Relaxed structures: amorphous Si50Ca29B21 oxide

A learned potential made each cell by melting and quenching, and DFT then relaxed it at 0 K.

A cell of the glass, with its volume free (B8Ca11O61Si19), relaxed in r2SCAN+rVV10:
99
Lattice="11.0575 0 0 0 11.0575 0 0 0 11.0575" pbc="T T T"
Si 7.682 2.846 0.113
Si 8.69 7.082 0.093
B 0.928 3.991 0.229
O 7.295 1.251 0.439
Si 2.927 2.106 0.531
O 9.169 3.292 0.476
O 3.988 7.701 0.49
Si 5.072 4.1 0.75
O 7.23 6.995 0.719
Ca 2.465 9.528 0.659
B 9.628 4.659 0.778
O 1.877 3.316 0.943
O 6.659 3.814 0.946
O 9.863 7.854 0.912
O 0.018 4.652 0.958
O 4.312 2.742 1.134
O 2.738 0.693 1.168
O 4.755 5.33 1.737
Si 4.049 6.863 1.845
O 6.265 10.087 1.769
Si 7.017 0.484 1.897
O 9.03 5.184 2.018
O 1.027 8.881 2.21
Si 10.656 8.221 2.277
O 8.483 0.41 2.56
Ca 6.856 5.705 2.625
O 2.724 6.611 2.65
O 5.312 7.594 2.733
O 6.063 1.404 2.822
Si 5.326 9.241 2.882
O 3.802 9.709 2.907
O 9.686 9.233 3.117
O 10.783 6.829 3.167
Ca 1.643 4.662 3.391
Si 9.735 5.614 3.427
O 10.956 0.576 3.515
Ca 3.346 0.862 3.467
Si 9.587 10.776 3.519
O 1.577 2.295 3.643
O 6.867 3.803 3.961
Si 6.149 2.397 4.147
B 0.598 1.593 4.184
O 10.403 4.424 4.225
O 8.41 6.204 4.243
Ca 2.137 8.336 4.225
O 6.055 9.538 4.309
O 4.665 2.341 4.747
O 2.065 6.261 5.113
O 9.046 10.774 5.055
O 7.191 1.619 5.196
O 2.442 0.017 5.427
O 0.173 1.801 5.538
Ca 8.686 3.561 5.62
Si 8.303 6.72 5.822
Si 6.203 9.046 5.843
O 1.541 4.141 5.894
O 6.991 7.653 5.89
Si 7.943 0.448 6.017
B 1.423 5.541 5.994
O 9.604 7.651 5.999
O 0.815 8.748 6.243
Si 0.581 3.011 6.574
O 6.976 10.306 6.551
O 4.819 8.858 6.656
B 2.674 10.955 6.714
O 8.326 5.472 6.807
Ca 4.314 2.318 6.907
Si 10.992 7.598 6.854
Ca 10.706 10.755 6.886
O 0.539 6.059 6.952
O 8.747 1.077 7.223
O 10.309 3.519 7.244
O 3.985 0.095 7.279
O 1.603 2.415 7.741
O 1.729 10.733 7.719
O 5.769 3.938 8.027
Si 4.517 9.753 8.016
O 6.077 1.633 8.212
O 3.247 4.281 8.306
O 10.429 7.605 8.429
O 9.338 9.741 8.435
Ca 9.864 5.221 8.524
B 6.425 2.838 8.621
O 4.977 6.489 8.551
Si 4.707 4.98 8.763
B 9.444 8.503 8.878
O 3.213 9.256 8.857
B 1.982 9.963 8.895
Ca 7.559 0.038 8.951
Si 2.174 3.261 9.004
O 5.751 9.77 9.024
O 7.416 3.068 9.581
O 8.492 7.936 9.748
O 2.946 2.191 9.944
O 0.99 4.015 9.876
O 1.182 9.934 9.918
Ca 5.753 7.787 10.161
O 4.736 4.541 10.33
O 9.255 5.583 10.725

A cell of the glass, with its volume free (B8Ca11O61Si19), relaxed in r2SCAN+rVV10:
99
Lattice="11.1391 0 0 0 11.1391 0 0 0 11.1391" pbc="T T T"
Ca 0.149 1.321 0.1
O 4.728 1.516 0.063
O 3.345 3.386 0.059
O 0.979 3.686 0.15
Si 10.802 4.699 0.151
O 7.044 4.752 0.334
Ca 4.211 6.712 0.317
O 10.319 8.526 0.285
O 9.503 3.783 0.514
O 5.964 8.301 0.668
O 5.937 10.693 0.689
B 4.852 0.405 0.829
O 7.532 2.25 1.235
Si 8.038 3.767 1.229
B 5.868 9.404 1.363
O 10.954 5.601 1.485
O 3.874 0.076 1.695
Si 10.786 8.973 1.694
O 0.607 10.306 1.795
O 10.396 1.242 2.425
Ca 8.296 0.564 2.54
O 0.393 7.841 2.6
O 8.099 4.428 2.736
Si 0.549 6.239 2.738
O 9.466 9.416 2.682
O 5.696 9.541 2.738
O 2.131 5.843 2.797
O 3.929 7.583 2.934
Si 0.408 0.287 3.02
O 1.872 1.068 3.061
O 8.463 7.044 3.069
Si 3.327 0.418 3.163
Si 4.493 8.931 3.633
Si 7.942 5.667 3.744
Si 8.954 8.393 3.845
O 4.38 1.375 3.933
O 3.327 10.075 3.879
Si 2.946 6.665 3.963
O 11.098 5.697 4.154
O 6.42 5.911 4.225
O 0.195 10.818 4.482
O 7.726 9.067 4.619
O 8.145 0.263 4.841
O 5.503 3.591 4.785
O 3.881 5.632 4.79
O 2.107 7.566 4.929
O 10.004 7.916 5.009
O 5.007 8.522 5.102
Si 4.576 2.347 5.214
Si 5.354 5.159 5.162
O 8.777 5.512 5.167
B 7.544 10.281 5.259
Si 10.254 6.328 5.384
O 3.126 2.811 5.786
Ca 1.597 9.519 5.81
Ca 10.078 0.784 5.971
O 6.661 10.2 6.336
O 5.369 1.64 6.445
Si 5.278 9.38 6.43
O 4.102 10.515 6.613
O 5.67 5.376 6.772
O 10.599 6.088 6.917
O 9.77 2.827 7.094
Si 2.787 2.892 7.404
O 0.651 11.028 7.359
Si 4.621 0.675 7.517
Ca 8.593 4.806 7.46
O 5.121 8.41 7.717
O 1.384 3.468 7.781
O 3.194 1.381 7.947
O 2.328 8.693 7.862
O 3.515 6.375 8.033
O 9.543 10.939 8.01
O 3.99 3.808 8.068
Si 4.691 5.241 8.101
B 10.211 2.592 8.273
Ca 1.216 5.575 8.405
Si 3.636 7.986 8.413
B 10.903 10.898 8.397
O 8.302 9.045 8.747
O 5.404 0.198 8.799
B 8.628 10.346 8.949
O 7.244 3.628 9.015
O 7.953 6.113 9.24
Ca 2.26 10.65 9.19
O 10.394 2.346 9.474
O 5.435 5.513 9.531
Ca 9.609 7.527 9.668
Ca 6.283 9.362 9.708
O 0.131 10.742 9.686
Si 7.006 4.986 9.846
O 10.695 5.513 9.924
O 8.073 11.063 9.94
O 3.901 8.341 9.953
Ca 6.842 1.68 10.096
O 2.444 5.488 10.611
O 2.386 1.2 10.749
B 3.379 2.027 11.035
B 2.253 4.228 11.02

A cell of the glass, with its volume free (B8Ca11O61Si19), relaxed in r2SCAN+rVV10:
99
Lattice="10.9437 0 0 0 10.9437 0 0 0 10.9437" pbc="T T T"
O 9.369 8.312 0.133
Si 4.851 8.311 0.158
O 0.649 2.248 0.322
Ca 10.353 10.337 0.27
O 5.511 5.734 0.439
O 4.048 9.715 0.379
Ca 7.708 6.479 0.521
O 1.573 4.711 0.624
Si 1.975 3.1 0.692
Si 10.057 2.753 0.759
O 9.208 1.325 0.892
O 9.99 6.125 0.856
B 10.071 7.453 0.912
O 1.575 10.358 1.062
Ca 5.361 3.529 1.3
B 7.899 1.488 1.428
B 4.593 6.105 1.385
O 4.282 7.481 1.486
O 7.416 2.711 1.612
O 7.218 0.325 1.764
O 10.827 7.991 2.041
O 2.545 2.631 2.128
O 10.11 3.519 2.138
O 4.008 5.174 2.139
O 9.305 9.998 2.59
Ca 0.252 5.396 2.651
Ca 2.225 8.777 2.671
O 7.487 6.108 2.787
O 6.954 8.78 2.799
Si 7.7 10.222 2.895
Si 10.133 8.787 3.338
B 2.054 2.626 3.434
Ca 8.222 3.942 3.519
O 1.884 6.678 3.591
Si 7.435 7.443 3.657
O 5.759 3.561 3.77
O 4.607 1.15 4.065
O 1.989 1.39 4.093
O 1.704 3.739 4.076
O 8.99 7.878 4.099
Ca 3.81 4.99 4.24
O 0.421 9.291 4.171
O 7.556 10.807 4.385
O 3.045 9.848 4.453
Si 3.251 0.45 4.636
O 9.922 5.089 4.663
O 9.013 2.096 4.831
Si 5.407 2.393 4.788
B 1.782 6.783 4.908
O 6.353 7.275 4.875
Si 7.98 1.032 5.446
Ca 0.14 2.425 5.611
O 2.964 6.634 5.604
O 0.615 7.026 5.64
O 6.566 1.83 5.746
O 4.252 3.072 5.807
Si 10.469 5.833 5.95
Ca 1.368 9.445 6.161
O 3.2 0.721 6.286
Si 6.228 7.223 6.503
O 0.181 0.261 6.714
O 8.478 0.345 6.826
O 0.457 4.719 6.752
Si 3.44 2.19 6.916
O 6.877 5.716 6.891
B 3.316 6.676 6.994
O 9.438 6.422 7.053
O 4.717 6.924 7.089
O 2.017 2.901 7.238
O 6.917 8.39 7.283
Si 9.87 0.391 7.718
Si 1.693 4.43 7.736
O 3.037 5.335 7.653
O 2.472 7.681 7.698
Si 8.215 5.667 7.837
O 8.597 4.099 7.962
O 10.006 1.979 8.23
O 4.25 2.169 8.287
Si 8.91 2.899 8.987
O 9.741 10.343 8.974
Ca 5.45 5.675 9.087
Ca 7.975 8.798 9.14
O 7.797 6.351 9.214
O 7.625 1.936 9.329
O 1.193 4.431 9.276
Si 2.501 7.735 9.316
O 1.937 9.185 9.729
Si 4.014 1.775 9.829
B 6.442 2.426 9.816
O 6.086 3.7 9.845
O 4.042 7.564 9.82
O 2.928 0.603 9.912
O 1.617 6.625 10.119
B 1.418 5.292 10.317
O 5.506 1.489 10.397
O 9.467 3.51 10.386
O 3.311 2.987 10.689
O 6.383 8.378 10.764
Si 2.6 10.24 10.807

A cell of the glass, with its volume free (B8Ca11O61Si19), relaxed in r2SCAN+rVV10:
99
Lattice="11.3204 0 0 0 11.3204 0 0 0 11.3204" pbc="T T T"
Si 0.294 10.73 0.027
O 3.432 0.601 0.214
O 4.097 3.098 0.211
O 10.709 9.338 0.182
Si 2.785 2.108 0.368
O 10.941 5.844 0.394
Ca 7.745 4.233 0.479
B 10.866 4.509 0.496
O 3.927 9.378 0.518
O 8.717 7.772 0.964
O 8.379 10.412 1.025
O 7.073 1.366 1.157
Si 9.438 9.212 1.231
O 0.375 0.1 1.472
O 0.185 3.82 1.497
B 3.369 9.518 1.801
O 2.35 2.474 1.928
Si 8.192 0.439 1.966
O 9.631 1.184 1.984
O 2.135 9.189 2.062
Si 1.574 3.823 2.318
O 2.42 5.244 2.28
O 8.706 4.594 2.437
Ca 10.219 6.571 2.404
B 10.897 0.76 2.453
O 9.951 9.038 2.744
O 4.262 10.152 2.707
O 7.669 0.068 3.422
O 0.749 6.921 3.628
O 0.017 0.845 3.694
Si 1.802 5.745 3.75
Ca 0.805 9.357 3.732
O 1.183 4.135 3.933
Si 8.879 4.326 4.001
Si 4.45 9.736 4.221
Ca 8.266 9.327 4.342
O 9.703 5.713 4.448
O 5.85 8.839 4.357
O 9.449 2.97 4.611
O 3.247 8.702 4.613
O 7.443 4.455 4.86
O 2.892 6.078 4.911
Ca 7.487 1.658 5.017
O 7.044 7.029 5.1
B 5.886 7.731 5.164
Ca 0.211 2.458 5.321
O 4.689 10.916 5.275
O 10.007 8.186 5.545
O 5.238 2.168 5.681
Si 3.308 7.454 5.656
O 1.347 10.353 5.686
Si 9.996 6.616 5.797
Si 7.293 5.63 5.968
O 4.895 7.363 6.011
Si 4.307 0.953 6.088
O 2.674 1.109 6.054
O 8.434 10.564 6.112
B 1.539 0.214 6.265
O 0.017 6.021 6.451
O 8.706 6.092 6.724
O 2.494 7.815 6.964
Ca 10.768 9.967 6.974
O 0.599 0.791 7.079
O 6.296 5.259 7.128
O 1.192 3.788 7.206
O 7.436 1.387 7.303
Si 7.837 11.169 7.459
O 4.585 0.707 7.718
Ca 6.05 3.101 7.745
Si 0.595 5.156 7.706
B 1.503 7.579 7.878
O 6.546 10.285 8.061
O 0.571 8.458 8.246
Ca 2.091 2.181 8.443
O 1.508 6.289 8.489
O 9.157 11.091 8.478
O 10.152 2.366 8.764
O 10.693 4.977 8.792
Ca 7.441 6.24 8.836
Si 5.279 11.022 8.79
O 4.268 3.134 9.119
O 8.171 4.174 9.175
Si 9.704 3.821 9.377
O 4.017 10.218 9.409
Si 9.652 0.98 9.457
O 8.904 7.57 9.907
O 5.929 0.404 10.106
Ca 11.133 7.364 10.091
O 10.836 0.342 10.297
O 8.37 1.424 10.331
B 4.759 3.08 10.346
O 6.203 2.913 10.528
O 1.681 2.332 10.587
O 1.663 10.26 10.627
Si 6.862 1.447 10.868
Si 3.269 10.454 10.853
O 9.977 3.779 11.012
O 7.313 6.26 11.103
B 8.281 7.202 11.06

A cell of the glass, with its volume free (B8Ca11O61Si19), relaxed in r2SCAN+rVV10:
99
Lattice="11.1113 0 0 0 11.1113 0 0 0 11.1113" pbc="T T T"
O 1.81 6.052 0.018
B 6.261 1.565 0.093
O 10.425 7.585 0.13
O 4.968 1.199 0.211
O 0.156 1.99 0.686
Si 10.165 6.218 0.945
O 7.198 1.182 1.007
O 4.241 4.523 0.984
Si 7.998 10.856 1.202
Si 11.062 0.424 1.261
Si 7.397 5.289 1.343
O 9.496 0.312 1.549
O 7.88 3.804 1.465
Si 1.687 5.571 1.524
O 2.957 8.629 1.453
O 8.695 6.35 1.566
Ca 4.668 7.039 1.766
B 3.564 3.979 1.987
O 2.146 4.082 1.99
O 0.15 5.839 2.076
B 2.223 7.988 2.33
O 7.407 9.852 2.26
O 6.47 5.891 2.523
O 0.772 11.015 2.518
O 2.512 6.581 2.576
O 1.155 8.396 3.094
O 4.154 3.45 3.152
Ca 7.92 7.672 3.279
Si 0.641 9.842 3.626
O 5.473 8.061 3.767
O 10.218 9.627 4.034
Ca 6.054 4.55 4.265
Ca 6.321 10.184 4.3
O 9.522 6.178 4.435
O 3.01 1.443 4.521
Si 3.393 3.026 4.595
O 8.331 4.093 4.554
B 9.509 4.876 4.591
Ca 1.068 5.895 4.638
O 7.015 2.217 4.785
O 10.68 4.098 4.808
O 1.631 10.241 4.83
B 8.254 2.786 4.991
O 2.342 4.097 5.022
O 8.158 9.096 4.996
B 5.02 7.968 5.066
O 0.571 1.454 5.172
B 9.508 9.286 5.215
O 3.898 7.197 5.369
Si 1.967 0.631 5.481
O 9.258 2.127 5.592
O 4.738 3.021 5.605
Si 10.811 2.695 5.688
O 5.436 0.393 5.865
Si 5.88 1.89 5.946
O 5.625 8.701 6.041
O 6.272 5.475 6.262
O 10.054 9.075 6.406
O 1.582 6.948 6.494
Si 3.13 7.12 6.844
O 2.398 0.214 6.944
Ca 7.699 8.185 7.006
O 0.204 3.082 7.131
Ca 1.087 9.249 7.119
O 6.611 2.292 7.363
Si 5.518 5.535 7.638
O 3.902 5.865 7.65
Ca 4.617 10.199 7.58
O 3.247 8.409 7.813
B 0.044 3.004 8.502
O 6.817 9.736 8.478
O 6.337 6.654 8.555
Si 5.865 2.655 8.736
O 5.453 4.222 8.685
O 4.527 1.745 8.839
O 9.802 3.606 8.946
O 10.422 6.35 8.899
O 0.211 1.708 9.098
O 0.949 4.092 9.208
O 8.957 8.443 9.184
O 0.598 8.667 9.213
Si 10.662 4.887 9.5
Si 10.429 7.845 9.607
Si 7.635 9.266 9.748
O 3.695 10.506 9.771
Ca 3.263 4.851 9.955
Si 3.884 0.912 10.116
O 6.742 2.303 10.095
Si 6.062 6.85 10.163
Ca 2.689 8.513 10.214
Si 0.968 1.359 10.447
O 2.531 1.748 10.506
O 4.499 6.892 10.498
O 6.776 8.219 10.675
O 8.169 10.391 10.769
O 6.815 5.65 10.967
O 0.643 10.935 10.993
Ca 8.987 2.74 11.094
O 10.157 4.922 11.06

A cell of the glass, with its volume free (B8Ca11O61Si19), relaxed in r2SCAN+rVV10:
99
Lattice="11.1468 0 0 0 11.1468 0 0 0 11.1468" pbc="T T T"
O 1.891 10.857 0.028
Ca 4.344 4.621 0.087
O 2.307 5.63 0.192
Si 6.78 1.704 0.272
O 8.298 2.166 0.595
Si 1.31 6.803 0.582
Si 9.842 1.616 0.654
O 5.727 2.82 0.72
Ca 8.187 9.984 0.741
O 6.431 0.251 0.846
O 10.776 2.901 0.783
Ca 4.085 1.058 1.02
O 2.85 2.943 1.038
O 2.021 8.233 1.004
Si 1.971 9.824 1.232
O 0.275 6.373 1.748
O 9.964 0.629 2.026
O 9.293 8.524 2.028
O 3.387 10.215 2.043
B 2.945 3.763 2.152
Ca 10.069 4.62 2.243
O 4.002 4.559 2.348
O 7.039 8.06 2.381
O 0.776 10.001 2.396
B 8.414 7.589 2.451
O 8.703 6.394 2.994
Si 11.102 0.103 3.072
Ca 5.824 3.526 3.107
O 1.876 3.695 3.098
O 4.659 1.554 3.187
O 8.074 3.32 3.408
Ca 10.974 7.875 3.379
O 5.621 9.638 3.38
O 1.008 1.254 3.47
B 6.542 8.657 3.487
Si 4.031 9.846 3.496
O 3.366 8.48 3.998
B 3.9 1.183 4.209
Si 1.693 2.54 4.188
O 10.466 10.593 4.437
O 10.192 4.104 4.524
O 3.701 11.01 4.568
Si 8.903 3.105 4.728
O 7.062 8.324 4.752
O 3.104 2.102 4.91
O 5.832 4.989 4.852
O 9.351 1.632 5.2
Ca 7.998 6.078 5.208
O 0.895 5.387 5.377
O 1.348 7.852 5.403
O 0.897 3.002 5.509
O 10.031 7.12 5.523
Si 2.965 7.9 5.453
B 0.098 4.222 5.57
O 3.716 6.506 5.638
Si 9.635 0.111 5.71
O 8.156 10.537 5.713
Si 4.919 5.488 6.043
O 8.171 3.74 6.104
Si 0.326 6.737 6.086
Si 7.228 9.29 6.088
O 5.802 9.835 6.606
O 3.359 8.908 6.655
O 10.64 4.311 6.881
O 6 6.339 6.996
O 4.205 4.438 7.076
O 10.198 0.058 7.207
B 8.098 2.99 7.244
O 7.881 8.367 7.231
O 7.115 2.019 7.331
Ca 2.44 2.925 7.262
Si 4.585 9.363 7.59
O 0.634 6.765 7.694
O 2.388 0.794 7.93
O 4.602 1.589 7.858
B 3.672 0.584 8.127
O 8.958 3.044 8.322
Si 10.498 3.688 8.332
Si 5.949 2.216 8.484
B 4.378 4.403 8.575
Si 5.699 6.763 8.55
O 5.042 8.225 8.598
O 4.19 10.548 8.59
Ca 8.541 0.389 8.755
O 0.435 2.603 8.775
Si 8.169 8.096 8.831
O 5.709 3.739 8.855
O 9.566 7.336 8.867
Si 10.95 6.578 9.072
Ca 0.674 0.254 9.188
O 3.29 3.774 9.215
O 4.627 5.757 9.175
O 7.104 6.946 9.335
O 10.678 4.969 9.372
O 6.644 1.446 9.743
O 8.132 9.466 9.651
O 0.509 7.236 10.34
O 9.934 0.568 10.552
Ca 1.4 3.675 10.642
